Relaxed structures from a DFT study of these cases:
- tetrakis(dimethylamido)hafnium adsorbed on a full inhibitor layer of butylphosphonic acid (bound by BuPO3H2 + OH* → PC4H10O3* + H2O; 3.4 per nm²) on amorphous TiO2 with 4.1 OH per nm²
- the reaction [C4H10O3P]H* + Hf(NMe2)4 → [C4H10O3P]Hf(NMe2)3* + HNMe2 (Hf(NMe2)4 = tetrakis(dimethylamido)hafnium) at a full inhibitor layer of butylphosphonic acid (bound by BuPO3H2 + OH* → PC4H10O3* + H2O; 3.4 per nm²) on amorphous TiO2 with 4.1 OH per nm²
- the reaction O-H* + Hf(NMe2)4 → O-Hf(NMe2)3* + HNMe2 (Hf(NMe2)4 = tetrakis(dimethylamido)hafnium) at a full inhibitor layer of butylphosphonic acid (bound by BuPO3H2 + OH* → PC4H10O3* + H2O; 3.4 per nm²) on amorphous TiO2 with 4.1 OH per nm²
- tetrakis(dimethylamido)hafnium adsorbed on a full inhibitor layer of butylphosphonic acid (bound by BuPO3H2 + OH* → PC4H10O3* + H2O; 3.4 per nm²), less one molecule per cell, on amorphous TiO2 with 4.1 OH per nm²
- the reaction O-H* + Hf(NMe2)4 → O-Hf(NMe2)3* + HNMe2 (Hf(NMe2)4 = tetrakis(dimethylamido)hafnium) at a full inhibitor layer of butylphosphonic acid (bound by BuPO3H2 + OH* → PC4H10O3* + H2O; 3.4 per nm²), less one molecule per cell, on amorphous TiO2 with 4.1 OH per nm²
- the reaction [C4H10O3P]H* + Hf(NMe2)4 → [C4H10O3P]Hf(NMe2)3* + HNMe2 (Hf(NMe2)4 = tetrakis(dimethylamido)hafnium) at a full inhibitor layer of butylphosphonic acid (bound by BuPO3H2 + OH* → PC4H10O3* + H2O; 3.4 per nm²), less one molecule per cell, on amorphous TiO2 with 4.1 OH per nm²

They can include metastable forms and reference structures, such as a clean host or a free molecule. Learned potentials proposed many of the starting structures, and made any amorphous part.

A slab (C24H66HfN4O83P4Ti36), relaxed in r2SCAN+rVV10 with the first 47 atoms held:
218
Lattice="13 0 0 -6.5 11.2583 0 0 0 32.5" pbc="T T F"
O 7.145 3.862 6
O -3.152 5.491 6.403
O 4.19 3.112 6.476
O 3.922 0.177 6.751
Ti 8.773 4.061 6.781
O -2.293 8.465 6.923
O 9.6 2.466 7.042
Ti 5.65 3.967 7.07
Ti -2.344 6.75 7.476
Ti 3.905 1.723 7.724
O 5.365 5.664 7.66
Ti -2.189 10.043 7.885
O -0.652 6.258 7.987
Ti 9.406 1.253 8.396
O 8.118 4.448 8.43
O 4.618 8.38 8.356
O 4.009 11.092 8.418
O 5.609 2.754 8.466
O 7.615 0.843 8.588
O 2.293 1.978 8.579
O -0.467 9.516 8.633
O -3.709 9.711 8.83
Ti 5.281 6.845 9.042
O 4.681 0.531 9.054
O -3.212 6.684 9.059
O 7.301 7.459 9.077
O 1.489 4.777 9.332
O 6.505 10.214 9.358
Ti 4.756 9.804 9.48
Ti 6.247 1.338 9.596
Ti 8.244 5.801 9.605
Ti 0.101 5.889 9.558
Ti -5.105 9.102 9.731
O 9.809 2.031 9.945
O 3.756 6.204 9.909
Ti 1.299 1.832 10.098
Ti 0.307 9.35 10.187
O 2.165 9.78 10.227
O -0.526 1.768 10.281
O 6.402 5.481 10.282
O 0.693 7.411 10.531
Ti 2.87 4.807 10.566
O -1.097 5.112 10.661
O 4.293 3.589 10.766
O 5.373 8.192 10.752
O -0.17 11.157 10.923
O 1.778 0.325 10.963
O 6.784 2.568 11.091
Ti 10.989 1.415 11.198
O 8.883 5.026 11.15
O 1.812 3.088 11.334
O -1.366 8.975 11.328
O 4.385 10.725 11.255
Ti 5.808 4.257 11.435
O -4.466 8.802 11.449
Ti -2.458 4.953 11.812
Ti 2.688 10.092 11.932
O 10.677 3.062 12.142
O 1.982 5.528 12.103
O 8.82 0.683 12.187
O 4.708 5.633 12.309
Ti 1.525 7.309 12.285
Ti -2.901 8.593 12.277
Ti 5.113 7.564 12.402
O 3.143 8.164 12.354
O 0.947 9.318 12.411
O -2.507 6.788 12.454
Ti 7.466 1.761 12.653
Ti -0.72 10.336 12.716
Ti 2.182 0.094 12.757
O -2.681 10.527 12.82
O 6.844 7.065 12.973
O 11.921 1.195 13.095
Ti 1.92 3.405 13.202
O 6.261 3.929 13.357
O 5.538 9.105 13.423
O 6.291 0.688 13.492
O 2.29 1.67 13.578
O -2.082 4.83 13.732
Ti -1.423 3.031 13.824
O 0.414 6.852 13.783
O -5.502 10.429 13.756
O 0.308 3.661 13.91
H 0.272 5.9 13.928
O -3.759 8.217 14.024
Ti 7.333 8.443 14.014
O 8.303 2.582 14.107
Ti 4.768 5.057 14.122
Ti 5.366 10.881 14.061
O 3.253 4.117 14.226
O -0.917 9.21 14.195
O 3.582 10.605 14.245
Ti -2.938 6.467 14.345
O 4.446 6.851 14.468
O 8.571 5.529 14.876
Ti 7.424 4.188 15.01
H 7.187 0.273 15.066
O 1.6 8.727 15.22
H 4.422 1.891 15.342
O 10.695 2.562 15.29
Ti -0.2 8.057 15.391
O -1.762 6.985 15.535
O 5.909 5.02 15.633
O 7.954 0.286 15.669
O 6.766 7.998 15.676
O 12.317 0.114 15.802
Ti 9.046 1.888 15.76
Ti 2.71 9.886 15.892
H 4.856 0.355 16.083
Ti 5.116 7.367 16.121
C 4.723 1.422 16.283
O 4.199 8.87 16.341
O 8.08 3.186 16.49
H 5.698 1.825 16.578
H 2.972 3.54 16.647
O 0.607 6.425 16.608
H 2.317 6.199 16.703
O 3.293 6.008 16.781
O 10.106 0.537 16.89
O 0.416 3.969 16.896
H -2.262 5.171 17.043
O -0.42 9.036 17.036
P 11.664 0.615 17.144
H 2.745 1.141 17.061
H -0.126 3.113 17.168
C 3.667 1.653 17.357
H 8.643 5.405 17.423
H 5.382 3.873 17.498
P 0.047 5.329 17.521
H -5.441 10.299 17.535
O -0.867 1.967 17.574
C 3.325 3.12 17.59
H 8.43 7.143 17.634
O 1.931 9.67 17.718
C -1.678 5.276 17.956
O 5.241 6.64 17.959
C 4.492 3.963 18.121
H 7.704 1.076 18.18
P 4.047 5.698 18.177
C 8.407 6.178 18.151
P 0.507 9.446 18.201
H 5.195 9.731 18.241
H 3.975 1.199 18.305
H 2.491 3.19 18.295
H -2.127 7.355 18.311
C 5.636 10.711 18.423
H -1.037 11.181 18.411
H -1.754 4.315 18.485
H 7.385 6.005 18.477
C -5.833 10.647 18.498
H 1.056 0.402 18.648
H -3.362 9.409 18.71
O 0.687 5.549 18.942
C -2.18 6.406 18.853
C -0.17 10.899 19.009
H 4.767 3.677 19.139
H 1.691 5.623 19.072
H 0.644 7.436 19.143
C 7.289 0.824 19.158
H 9.784 2.053 19.283
O 3.137 6.008 19.34
C 9.388 6.151 19.308
O 0.446 8.372 19.341
H 7.325 8.722 19.439
H 5.22 11.105 19.357
H 6.702 1.696 19.47
C -5.311 9.741 19.605
H -1.525 6.492 19.723
C -3.788 9.753 19.658
H 9.34 5.182 19.819
H -3.417 10.765 19.839
H 2.506 10.98 19.838
H -0.547 10.573 19.983
C 8.425 0.597 20.148
H 2.566 1.699 20.08
H -3.89 6.902 20.053
H 0.416 2.984 20.193
H 6.6 6.798 20.228
C 9.337 1.813 20.252
H 7.007 4.245 20.347
H -3.402 9.111 20.451
H 8.781 2.692 20.586
H -5.72 10.068 20.568
H 3.102 8.266 20.74
H 10.151 1.646 20.96
C 2.878 2.231 20.993
H 3.971 2.309 20.969
H 5.176 7.426 21.047
H 8.006 0.359 21.133
C 0.816 3.407 21.129
N 2.258 3.531 21.09
C 5.959 6.662 21.107
N 5.386 5.334 21.168
C 6.404 4.32 21.267
H 0.345 4.381 21.275
H 5.961 3.337 21.459
Hf 3.382 5.166 21.622
H 1.632 8.786 21.558
C 2.562 8.218 21.69
H 2.619 1.583 21.847
H 0.491 2.739 21.945
H 6.571 6.886 21.998
H 7.106 4.521 22.094
N 2.289 6.847 22.062
H 3.157 8.744 22.456
H 0.418 7.245 22.956
C 1.388 6.784 23.196
N 3.728 4.448 23.53
H 1.199 5.749 23.492
H 2.087 3.148 23.653
H 5.423 5.657 23.817
H 1.79 7.306 24.079
C 2.885 3.547 24.28
C 4.781 4.97 24.373
H 3.458 2.696 24.685
H 5.42 4.164 24.772
H 2.416 4.047 25.145
H 4.379 5.513 25.243

A slab (C24H66HfN4O83P4Ti36), relaxed in r2SCAN+rVV10 with the first 47 atoms held:
218
Lattice="13 0 0 -6.5 11.2583 0 0 0 32.5" pbc="T T F"
O 7.145 3.862 6
O -3.152 5.491 6.403
O 4.19 3.112 6.476
O 3.922 0.177 6.751
Ti 8.773 4.061 6.781
O -2.293 8.465 6.923
O 9.6 2.466 7.042
Ti 5.65 3.967 7.07
Ti -2.344 6.75 7.476
Ti 3.905 1.723 7.724
O 5.365 5.664 7.66
Ti -2.189 10.043 7.885
O -0.652 6.258 7.987
Ti 9.406 1.253 8.396
O 8.118 4.448 8.43
O 4.618 8.38 8.356
O 4.009 11.092 8.418
O 5.609 2.754 8.466
O 7.615 0.843 8.588
O 2.293 1.978 8.579
O -0.467 9.516 8.633
O -3.709 9.711 8.83
Ti 5.281 6.845 9.042
O 4.681 0.531 9.054
O -3.212 6.684 9.059
O 7.301 7.459 9.077
O 1.489 4.777 9.332
O 6.505 10.214 9.358
Ti 4.756 9.804 9.48
Ti 6.247 1.338 9.596
Ti 8.244 5.801 9.605
Ti 0.101 5.889 9.558
Ti -5.105 9.102 9.731
O 9.809 2.031 9.945
O 3.756 6.204 9.909
Ti 1.299 1.832 10.098
Ti 0.307 9.35 10.187
O 2.165 9.78 10.227
O -0.526 1.768 10.281
O 6.402 5.481 10.282
O 0.693 7.411 10.531
Ti 2.87 4.807 10.566
O -1.097 5.112 10.661
O 4.293 3.589 10.766
O 5.373 8.192 10.752
O -0.17 11.157 10.923
O 1.778 0.325 10.963
O 6.784 2.57 11.092
Ti 10.99 1.415 11.198
O 8.879 5.026 11.151
O 1.825 3.087 11.325
O -1.37 8.977 11.335
O 4.384 10.721 11.259
Ti 5.809 4.257 11.435
O -4.461 8.791 11.443
Ti -2.462 4.956 11.812
Ti 2.685 10.092 11.935
O 10.671 3.062 12.137
O 1.984 5.53 12.099
O 8.816 0.684 12.186
O 4.708 5.633 12.31
Ti 1.516 7.306 12.293
Ti -2.903 8.591 12.283
Ti 5.107 7.563 12.4
O 3.14 8.162 12.358
O 0.948 9.318 12.413
O -2.513 6.784 12.462
Ti 7.466 1.764 12.655
Ti -0.725 10.333 12.726
Ti 2.172 0.092 12.759
O -2.691 10.528 12.819
O 6.838 7.062 12.985
O 11.909 1.198 13.087
Ti 1.915 3.404 13.185
O 6.268 3.936 13.359
O 5.527 9.094 13.435
O 6.286 0.694 13.489
O 2.262 1.67 13.586
O -2.138 4.812 13.741
O -5.507 10.417 13.749
Ti -1.438 3.03 13.821
O 0.285 3.685 13.827
O 0.407 6.847 13.779
H 0.246 5.895 13.904
O -3.777 8.215 14.027
Ti 7.321 8.44 14.029
Ti 5.331 10.877 14.049
O 8.299 2.589 14.113
Ti 4.772 5.043 14.119
O 3.252 4.113 14.215
O -0.924 9.228 14.2
O 3.569 10.604 14.236
Ti -2.966 6.46 14.354
O 4.441 6.836 14.481
H 7.179 0.27 15.046
Ti 7.421 4.182 15.04
O 8.554 5.54 14.966
O 1.594 8.69 15.227
H 4.418 1.938 15.262
O 10.693 2.53 15.291
Ti -0.215 8.07 15.422
O -1.783 6.98 15.52
O 7.948 0.279 15.646
O 5.885 4.985 15.652
O 6.759 7.987 15.701
O 12.315 0.134 15.782
Ti 9.04 1.869 15.757
Ti 2.67 9.864 15.93
H 4.824 0.398 16.01
Ti 5.101 7.368 16.118
C 4.669 1.461 16.213
O 4.202 8.873 16.335
O 8.077 3.164 16.505
H 2.889 3.562 16.5
H 5.622 1.868 16.568
O 0.072 3.941 16.616
O 0.534 6.382 16.636
H 2.121 6.218 16.72
O 3.121 6.062 16.788
O 10.103 0.51 16.897
H 2.651 1.15 16.865
H -0.363 3.052 17.016
H -2.472 5.115 17.021
O -0.408 9.005 17.027
P 11.657 0.593 17.131
C 3.547 1.665 17.225
P -0.129 5.243 17.41
C 3.172 3.125 17.458
H 5.224 3.873 17.515
H -5.354 10.513 17.455
O -0.894 1.938 17.612
O 1.917 9.704 17.689
C -1.849 5.302 17.895
H 8.023 6.541 17.952
O 5.13 6.593 17.952
H -2.521 7.339 18.008
H 2.282 3.172 18.09
C 4.299 3.962 18.084
P 3.891 5.705 18.129
H 5.335 9.677 18.111
H 7.843 0.982 18.235
H 3.808 1.193 18.18
H 8.4 4.841 18.221
H -0.942 11.225 18.191
P 0.514 9.365 18.258
C -5.769 10.72 18.448
C 5.699 10.671 18.367
H -1.915 4.393 18.513
H -3.17 9.788 18.558
H 1.038 0.481 18.705
C 8.245 5.797 18.724
C -2.307 6.519 18.699
O 0.578 5.119 18.82
H 1.431 5.602 18.933
C -0.192 10.903 18.913
H 4.501 3.66 19.118
H 7.617 8.717 19.139
C 7.305 0.775 19.162
H 7.351 5.699 19.344
O 3.02 6.013 19.342
H -1.491 6.868 19.337
O 0.539 8.286 19.283
H 5.243 10.969 19.318
H 6.748 1.69 19.401
C -5.153 9.744 19.444
H 9.863 1.823 19.509
C -3.54 6.208 19.545
C -3.643 9.933 19.533
H -0.724 10.639 19.832
H 5.519 8.323 19.916
H -3.401 10.945 19.87
H 2.367 10.842 20.029
H -3.784 7.092 20.142
H 2.953 2.271 20.211
H -3.182 9.231 20.232
C 8.318 0.503 20.265
H 9.708 5.413 20.261
H 3.8 8.323 20.256
C 9.296 1.66 20.43
H -5.605 9.886 20.432
H 1.744 3.53 20.453
H 1.093 7.269 20.512
H 8.765 2.59 20.656
C 4.789 8.261 20.728
C 2.542 2.973 20.953
H 7.788 0.319 21.209
H 10.011 1.478 21.235
H 0.123 5.197 21.24
H 5.168 2.492 21.373
H 7.053 6.928 21.383
H 4.913 9.148 21.371
N 3.559 3.86 21.476
N 1.302 6.933 21.473
N 4.947 7.032 21.481
Hf 3.313 5.873 21.569
H 2.083 2.364 21.749
H -0.762 6.604 21.843
C 0.188 6.063 21.898
H 2.168 8.79 21.996
C 4.64 3.131 22.099
C 6.237 6.936 22.12
H 0.404 8.741 22.103
C 1.318 8.168 22.283
H 5.371 3.818 22.532
H 6.304 6.022 22.713
H 6.415 7.788 22.795
H 4.279 2.475 22.906
H 0.355 5.737 22.926
H 1.399 7.914 23.338
N 3.248 5.872 23.635
H 2.383 3.965 23.824
H 4.102 7.774 23.896
C 2.7 4.804 24.447
C 3.693 6.953 24.489
H 1.83 5.138 25.036
H 2.877 7.356 25.111
H 3.44 4.428 25.17
H 4.477 6.616 25.186

A slab (C24H66HfN4O83P4Ti36), relaxed in r2SCAN+rVV10 with the first 47 atoms held:
218
Lattice="13 0 0 -6.5 11.2583 0 0 0 32.5" pbc="T T F"
O 7.145 3.862 6
O -3.152 5.491 6.403
O 4.19 3.112 6.476
O 3.922 0.177 6.751
Ti 8.773 4.061 6.781
O -2.293 8.465 6.923
O 9.6 2.466 7.042
Ti 5.65 3.967 7.07
Ti -2.344 6.75 7.476
Ti 3.905 1.723 7.724
O 5.365 5.664 7.66
Ti -2.189 10.043 7.885
O -0.652 6.258 7.987
Ti 9.406 1.253 8.396
O 8.118 4.448 8.43
O 4.618 8.38 8.356
O 4.009 11.092 8.418
O 5.609 2.754 8.466
O 7.615 0.843 8.588
O 2.293 1.978 8.579
O -0.467 9.516 8.633
O -3.709 9.711 8.83
Ti 5.281 6.845 9.042
O 4.681 0.531 9.054
O -3.212 6.684 9.059
O 7.301 7.459 9.077
O 1.489 4.777 9.332
O 6.505 10.214 9.358
Ti 4.756 9.804 9.48
Ti 6.247 1.338 9.596
Ti 8.244 5.801 9.605
Ti 0.101 5.889 9.558
Ti -5.105 9.102 9.731
O 9.809 2.031 9.945
O 3.756 6.204 9.909
Ti 1.299 1.832 10.098
Ti 0.307 9.35 10.187
O 2.165 9.78 10.227
O -0.526 1.768 10.281
O 6.402 5.481 10.282
O 0.693 7.411 10.531
Ti 2.87 4.807 10.566
O -1.097 5.112 10.661
O 4.293 3.589 10.766
O 5.373 8.192 10.752
O -0.17 11.157 10.923
O 1.778 0.325 10.963
O 6.779 2.573 11.096
O 8.882 5.025 11.15
Ti 10.99 1.418 11.197
O 1.828 3.086 11.322
O -1.359 8.971 11.345
O 4.384 10.727 11.257
Ti 5.802 4.263 11.442
O -4.468 8.797 11.448
Ti -2.461 4.954 11.813
Ti 2.691 10.098 11.941
O 10.671 3.061 12.142
O 1.979 5.529 12.099
O 8.805 0.689 12.175
O 4.692 5.619 12.308
Ti 1.521 7.306 12.285
O 3.137 8.157 12.344
Ti -2.904 8.586 12.275
Ti 5.112 7.544 12.396
O 0.95 9.32 12.42
O -2.511 6.781 12.461
Ti 7.457 1.765 12.652
Ti -0.718 10.328 12.733
Ti 2.183 0.091 12.755
O -2.682 10.512 12.828
O 6.85 7.055 12.956
O 11.915 1.196 13.093
Ti 1.918 3.403 13.186
O 6.246 3.943 13.375
O 5.539 9.092 13.407
O 6.267 0.699 13.487
O 2.275 1.667 13.577
O -2.13 4.817 13.744
O -5.515 10.428 13.735
Ti -1.437 3.033 13.823
O 0.284 3.688 13.809
O 0.404 6.84 13.783
H 0.253 5.885 13.906
O -3.763 8.218 14.019
Ti 7.331 8.438 13.996
Ti 5.35 10.866 14.031
O 8.289 2.606 14.099
Ti 4.753 5.047 14.136
O 3.233 4.116 14.234
O -0.89 9.225 14.234
O 3.553 10.582 14.156
Ti -2.965 6.46 14.355
O 4.462 6.857 14.425
O 8.548 5.548 14.944
H 7.163 0.291 15.006
Ti 7.403 4.199 15.04
O 1.6 8.681 15.227
O 10.687 2.54 15.289
Ti -0.201 8.025 15.41
O -1.783 6.988 15.53
O 7.939 0.287 15.6
H 4.323 1.907 15.567
Ti 9.027 1.888 15.74
O 5.875 5.012 15.664
O 6.775 7.993 15.662
O 12.284 0.061 15.784
Ti 2.692 9.895 15.828
Ti 5.106 7.398 16.079
O 4.206 8.914 16.249
H 5.063 0.555 16.425
C 4.76 1.602 16.523
O 8.067 3.177 16.497
H 2.232 6.184 16.538
O 0.14 3.873 16.576
O 3.221 6.043 16.631
O 0.558 6.324 16.611
H 5.667 2.19 16.694
O 10.069 0.516 16.841
H 2.88 3.54 16.808
H -0.29 3.001 16.977
H -2.417 5.125 17.002
P 11.62 0.546 17.128
O -0.355 8.925 17.106
P -0.063 5.165 17.399
H 2.899 1.119 17.468
H -5.661 9.86 17.523
O -0.872 1.872 17.591
C 3.752 1.78 17.653
O 1.971 9.753 17.668
C 3.219 3.206 17.792
H 5.231 4.064 17.871
H 8.388 5.112 17.919
C -1.783 5.212 17.884
O 5.083 6.766 17.936
H 8.201 6.868 17.948
H 7.376 0.993 18.132
P 3.815 5.908 18.121
H -2.266 7.282 18.201
P 0.62 9.341 18.228
H 4.971 9.687 18.29
H 1.036 0.116 18.392
H 2.341 3.208 18.442
C 4.259 4.189 18.356
H -1.873 4.258 18.427
C -5.96 10.398 18.429
C 5.523 10.618 18.41
H 4.189 1.462 18.607
C 8.299 5.977 18.578
H -1.159 10.8 18.695
O 0.638 5.023 18.792
C -2.188 6.368 18.796
H -3.539 9.095 18.819
H 1.488 5.526 18.947
H 9.416 2.285 18.978
H 7.365 5.867 19.133
O 2.8 6.398 19.114
H 1.639 7.619 19.13
C 7.103 0.729 19.157
C -0.176 10.666 19.15
O 0.831 8.185 19.262
H 5.198 11.093 19.343
H 4.383 4.047 19.436
H 6.427 1.519 19.503
C -3.508 6.092 19.515
H -1.399 6.536 19.534
H 7.135 8.63 19.662
C -5.462 9.649 19.658
C -3.938 9.619 19.691
H -3.537 10.636 19.674
H 2.518 11.174 19.706
H 2.039 1.554 19.931
C 8.349 0.717 20.035
C 9.084 2.051 19.993
H 9.595 5.17 20.1
H -0.028 2.804 20.187
H -3.687 6.893 20.238
H -0.337 10.303 20.17
H 8.435 2.868 20.321
H 9.968 2.046 20.635
H 5.465 6.04 20.554
H -3.556 9.125 20.586
H -5.842 10.141 20.56
H 6.115 3.64 20.779
C 2.219 1.675 21.01
H 8.06 0.483 21.066
H 3.306 1.684 21.16
H 1.63 6.157 21.185
C 0.185 2.899 21.261
H 1.829 0.771 21.505
N 1.608 2.879 21.527
H -0.259 3.835 21.61
C 5.046 5.969 21.571
H 4.225 6.687 21.633
H -0.329 2.068 21.773
C 5.678 3.681 21.792
N 4.589 4.63 21.877
H 0.16 6.628 22.042
H 5.344 2.671 22.052
C 1.255 6.566 22.132
H 1.643 7.593 22.206
H 5.841 6.295 22.261
H 6.501 3.94 22.478
Hf 2.746 4.129 22.665
N 1.668 5.737 23.246
H 1.725 1.521 24.064
N 3.173 3.015 24.305
C 1.191 6.226 24.516
H 0.092 6.275 24.543
C 2.538 1.791 24.741
H 1.564 7.24 24.727
H 3.251 0.952 24.773
H 4.746 4.313 24.818
H 5.034 2.616 25.238
C 4.263 3.4 25.18
H 1.519 5.568 25.323
H 2.116 1.892 25.752
H 3.914 3.59 26.206

A slab (C16H42O83P4Ti36), relaxed in r2SCAN+rVV10 with the first 47 atoms held:
181
Lattice="13 0 0 -6.5 11.2583 0 0 0 30" pbc="T T F"
O 7.145 3.862 6
O -3.152 5.491 6.403
O 4.19 3.112 6.476
O 3.922 0.177 6.751
Ti 8.773 4.061 6.781
O -2.293 8.465 6.923
O 9.6 2.466 7.042
Ti 5.65 3.967 7.069
Ti -2.344 6.75 7.475
Ti 3.905 1.723 7.724
O 5.365 5.664 7.66
Ti -2.189 10.043 7.885
O -0.652 6.258 7.987
Ti 9.406 1.253 8.396
O 8.118 4.448 8.43
O 4.618 8.38 8.356
O 4.009 11.092 8.418
O 5.609 2.754 8.466
O 7.615 0.843 8.588
O 2.293 1.978 8.579
O -0.467 9.516 8.633
O -3.709 9.711 8.83
Ti 5.281 6.845 9.042
O 4.681 0.531 9.054
O -3.212 6.684 9.059
O 7.301 7.459 9.077
O 1.489 4.777 9.332
O 6.505 10.214 9.357
Ti 4.756 9.804 9.48
Ti 6.247 1.338 9.596
Ti 8.244 5.801 9.605
Ti 0.101 5.889 9.558
Ti -5.105 9.102 9.731
O 9.809 2.031 9.945
O 3.756 6.204 9.909
Ti 1.299 1.832 10.098
Ti 0.307 9.35 10.187
O 2.165 9.78 10.227
O -0.526 1.768 10.281
O 6.402 5.481 10.282
O 0.693 7.411 10.531
Ti 2.87 4.807 10.566
O -1.097 5.112 10.661
O 4.293 3.589 10.766
O 5.373 8.192 10.752
O -0.17 11.157 10.923
O 1.778 0.325 10.963
O 6.769 2.575 11.096
Ti 10.994 1.413 11.192
O 8.88 5.027 11.151
O 1.814 3.087 11.331
O -1.358 8.963 11.347
O 4.385 10.721 11.256
Ti 5.797 4.273 11.45
O -4.471 8.787 11.451
Ti -2.462 4.957 11.809
Ti 2.692 10.099 11.942
O 10.69 3.063 12.132
O 1.977 5.528 12.104
O 8.805 0.689 12.172
O 4.68 5.625 12.314
Ti 1.527 7.304 12.277
O 3.141 8.159 12.344
Ti -2.908 8.569 12.276
Ti 5.11 7.545 12.396
O 0.95 9.319 12.417
O -2.499 6.774 12.475
Ti 7.443 1.753 12.642
Ti -0.719 10.321 12.726
Ti 2.192 0.079 12.752
O -2.679 10.489 12.834
O 11.962 1.191 13.047
O 6.845 7.042 12.958
Ti 1.942 3.388 13.204
O 6.247 3.967 13.374
O 5.549 9.086 13.411
O 6.257 0.686 13.487
O 2.327 1.653 13.565
O -2.093 4.817 13.728
O -5.503 10.418 13.739
Ti -1.416 3.037 13.804
O 0.384 6.847 13.757
O 0.336 3.628 13.918
H 0.26 5.894 13.91
O -3.746 8.198 14.028
Ti 7.342 8.421 13.994
Ti 5.368 10.877 13.998
O 8.232 2.589 14.105
O 3.566 10.594 14.135
Ti 4.758 5.054 14.151
O 3.241 4.118 14.255
O -0.865 9.239 14.256
Ti -2.925 6.447 14.385
O 4.451 6.849 14.461
O 8.575 5.542 14.935
H 7.168 0.241 14.999
Ti 7.411 4.204 15.047
O 10.628 2.425 15.156
O 1.65 8.657 15.205
Ti -0.166 8.028 15.39
O 7.928 0.251 15.614
O -1.744 6.984 15.572
O 12.299 0.14 15.734
Ti 8.987 1.86 15.733
O 5.886 5.001 15.68
O 6.8 7.963 15.656
Ti 2.737 9.877 15.8
Ti 5.124 7.401 16.109
O 4.274 8.954 16.234
O -1.058 4.32 16.379
O 8.078 3.18 16.501
O 0.664 6.223 16.495
H 2.288 6.157 16.638
H -1.112 3.352 16.721
O 3.277 6.123 16.792
O 10.106 0.578 16.862
P 11.663 0.658 17.071
O -0.268 8.853 17.124
H 7.267 9.918 17.227
P -0.121 5.185 17.273
O -0.844 2.033 17.444
O 2.052 9.747 17.638
H 0.551 3.249 17.891
O 0.914 4.161 17.901
H 4.891 4.064 17.957
O 5.165 6.874 17.984
H -3.978 8.337 18.042
P 0.694 9.38 18.213
C -5.895 10.342 18.221
H -0.848 11.154 18.24
P 3.836 6.134 18.304
H 4.984 9.881 18.29
H -5.25 11.226 18.292
H 7.854 1.022 18.396
H -2.135 5.535 18.432
H -1.13 6.975 18.445
C 5.635 10.755 18.352
H 3.246 3.903 18.584
C -1.114 5.894 18.593
C 4.193 4.43 18.717
C -4.06 8.808 19.025
C -0.102 10.808 18.96
H -3.337 9.628 19.057
H 6.823 8.47 19.227
C 7.361 0.688 19.312
O 2.902 6.772 19.268
H 1.719 7.735 19.27
O 0.886 8.326 19.34
C 7.521 9.311 19.265
H 5.444 11.251 19.308
H 9.89 1.771 19.644
H 6.812 4.345 19.572
H 6.77 1.539 19.668
H -3.764 8.072 19.775
H -0.642 10.452 19.842
C -0.635 5.544 20.003
H 2.485 10.72 20.007
C 4.741 4.212 20.129
H 0.415 5.825 20.121
H -0.685 4.46 20.15
H 6.155 5.838 20.195
C 8.424 0.339 20.345
H 4.74 3.135 20.328
C 6.149 4.754 20.343
H -5.564 9.745 20.268
C 9.384 1.499 20.573
H 8.856 2.387 20.929
H 4.055 4.659 20.856
H -2.528 5.969 20.93
H -1.412 7.324 20.907
C -1.475 6.242 21.064
H 7.942 0.056 21.287
H 10.148 1.249 21.311
C 6.68 4.417 21.728
H 6.703 3.337 21.891
H 7.692 4.797 21.874
H 6.048 4.851 22.505
C -1.024 5.894 22.475
H 0.017 6.183 22.631
H -1.101 4.82 22.658
H -1.63 6.403 23.227
